Relaxed surfaces of MnCoN2 (I-42d)

Miller indices refer to the conventional cell with roughly a = 4.2 Å, c = 8.5 Å. A slab's termination, or an adsorbate's site, needn't be the most stable one. Unless it was free, the lattice is the bulk crystal's, which may come from another functional.

A (112) slab (10 Co, 10 Mn and 20 N atoms), relaxed in r2SCAN with the first 14 atoms held:
40
Lattice="5.3404 0 0 0 6.1231 0 0 0 24.9758" pbc="T T F"
Mn 1.83 0 10.31
Mn 4.5 1.531 10.31
Co 1.83 3.062 10.31
Co 4.5 4.592 10.31
N 4.543 1.573 12.157
N 1.825 3.104 12.226
N 4.495 4.55 12.226
N 1.873 6.081 12.157
Co 0.075 0 12.819
Co 2.745 1.531 12.819
Mn 0.075 3.062 12.819
Mn 2.745 4.592 12.819
N 0.118 3.019 14.666
N 2.788 4.635 14.666
N 2.808 1.633 7.337
N 5.331 3.127 7.341
N 2.661 4.527 7.341
N 0.137 6.02 7.337
Co 0.954 1.544 7.796
Mn 3.583 3.063 7.824
Mn 0.913 4.591 7.824
Co 3.624 6.109 7.796
N 3.581 0.043 9.747
N 0.911 1.488 9.747
N 3.638 3.018 9.668
N 0.968 4.636 9.668
N 0.031 0.024 14.72
N 2.701 1.507 14.72
Mn 3.626 0.027 15.349
Mn 0.956 1.504 15.349
Co 3.665 3.037 15.342
Co 0.995 4.617 15.342
N 3.717 0.073 17.258
N 1.047 1.458 17.258
N 3.501 3.058 17.287
N 0.831 4.595 17.287
Co 4.61 1.661 17.618
Co 1.94 5.992 17.618
Mn 1.738 3.081 17.806
Mn 4.409 4.573 17.806

A (111) slab (16 Co, 16 Mn and 32 N atoms), relaxed in r2SCAN with the first 24 atoms held:
64
Lattice="6.1231 0 0 -3.0616 9.2714 0 0 0 25.5179" pbc="T T F"
N 1.573 8.225 10.832
N -1.573 8.253 10.752
Mn 0 0 11.153
Co 3.062 0 11.153
N 0.042 5.682 11.475
N 3.019 5.654 11.554
Co -1.531 6.701 11.876
Mn 1.531 6.701 11.876
N 4.55 3.112 12.197
N 1.573 3.084 12.277
Co 0 4.13 12.598
Mn 3.062 4.13 12.598
N 0.042 0.541 12.92
N 3.019 0.513 12.999
Mn 1.531 1.56 13.321
Co 4.592 1.56 13.321
N 1.489 7.242 13.642
N -1.489 7.214 13.722
Mn 0 8.26 14.043
Co 3.062 8.26 14.043
N -0.042 4.643 14.444
N 3.104 4.671 14.365
Mn -1.531 5.69 14.766
Co 1.531 5.69 14.766
N 0.123 2.524 7.182
N 3.045 2.423 7.284
Mn 1.547 3.363 7.616
Co 4.635 3.167 7.766
N 4.494 0.052 8.031
N -1.465 9.219 8.034
Mn 3.076 0.935 8.302
Co 0.005 0.968 8.274
N -0.075 6.735 8.725
N 3.159 6.84 8.727
Mn -1.541 7.718 8.991
Co 1.509 7.71 8.982
N 1.496 4.178 9.271
N 4.626 4.138 9.376
Mn -0.001 5.189 9.676
Co 3.057 5.2 9.673
N 3.103 1.561 10.041
N -0.036 1.53 10.136
Co 1.534 2.607 10.418
Mn 4.588 2.584 10.422
N 1.47 2.139 15.091
N 4.597 2.045 15.172
Mn -0.054 3.109 15.497
Co 3.072 3.141 15.52
N 0.042 8.869 15.815
N 3.032 8.837 15.876
Co 1.517 0.603 16.264
Mn 4.608 0.551 16.264
N -1.503 6.297 16.574
Co 0.099 7.201 16.612
N 1.579 6.15 16.689
Mn 3.053 7.263 16.876
N -0.067 3.646 17.294
N 3.046 3.544 17.441
Co 4.516 4.655 17.391
Mn 1.51 4.562 17.623
N 4.603 1.045 18.022
Co 0.053 1.95 18.045
N 1.619 0.984 18.133
Mn 3.048 1.927 18.276

A (110) slab (8 Co, 8 Mn and 16 N atoms), relaxed in r2SCAN:
32
Lattice="5.3404 0 0 -1.8301 5.017 0 0 0 25.0799" pbc="T T F"
N -0.959 4.279 7.11
N 2.682 1.852 7.223
Mn 4.346 2.574 7.277
Co 2.44 0.093 7.519
N 0.028 1.906 8.664
Mn 1.77 2.469 8.672
N 1.779 4.31 8.748
Co -1.768 5.013 8.685
Mn 2.699 0.006 10.213
N 2.642 1.852 10.188
Co -0.892 2.516 10.251
N -0.886 4.437 10.299
N 1.754 4.452 11.739
N -0.023 1.843 11.817
Co 1.778 2.533 11.755
Mn -1.822 5.012 11.784
Co 2.693 0.024 13.325
N 2.669 1.943 13.341
Mn -0.907 2.504 13.296
N -0.938 4.351 13.263
Co 0.023 0.007 14.829
N 0.029 1.928 14.781
Mn 1.784 2.514 14.867
N 1.727 4.361 14.892
N 2.695 1.801 16.332
Co -0.853 2.505 16.395
N -0.887 4.414 16.416
Mn 0.855 4.978 16.408
Co 1.525 2.601 17.561
Mn 5.261 0.066 17.803
N 1.767 4.36 17.857
N -0.044 1.77 17.969

A (102) slab (14 Co, 14 Mn and 28 N atoms), relaxed in r2SCAN:
56
Lattice="4.3297 0 0 0 12.3114 0 0 0 23.598" pbc="T T F"
N 1.128 3.249 7.131
N 1.157 6.189 7.168
N 1.051 9.229 7.213
N 1.083 0.046 7.289
Mn 2.092 4.66 7.312
Mn 2.086 7.724 7.329
Co 1.926 1.665 7.509
Co 1.941 10.747 7.483
Mn 0.099 0.016 8.698
Co 0.024 3.097 8.715
Co 0.011 6.196 8.661
N 3.298 7.788 8.739
Mn 0.014 9.306 8.696
N 3.352 10.848 8.727
N 3.314 1.479 8.757
N 3.221 4.652 8.778
N 1.097 0.085 10.238
Mn 2.182 1.574 10.242
N 1.037 9.255 10.242
Co 2.148 10.802 10.247
N 1.161 3.119 10.266
Mn 2.19 4.633 10.302
N 1.104 6.123 10.289
Co 2.153 7.706 10.288
Co 4.324 0.028 11.816
N 3.182 1.571 11.799
Co 4.324 3.115 11.782
N 3.275 4.711 11.777
Mn 0.045 6.202 11.802
N 3.339 7.727 11.799
Mn 0.045 9.252 11.796
N 3.275 10.743 11.821
N 1.161 0.024 13.332
Co 2.153 7.748 13.31
N 1.104 9.332 13.309
Mn 2.19 10.822 13.296
Mn 2.182 1.569 13.356
N 1.097 3.057 13.36
Co 2.148 4.652 13.351
N 1.037 6.2 13.356
N 3.314 1.664 14.841
N 3.221 10.802 14.82
Co 0.024 0.045 14.883
Mn 0.099 3.127 14.9
N 3.352 4.606 14.871
Mn 0.014 6.148 14.902
N 3.298 7.666 14.859
Co 0.011 9.258 14.937
Co 1.926 1.478 16.089
Co 1.941 4.708 16.115
N 1.083 3.097 16.309
Mn 2.086 7.73 16.269
Mn 2.092 10.794 16.286
N 1.051 6.225 16.385
N 1.157 9.266 16.43
N 1.128 12.205 16.467
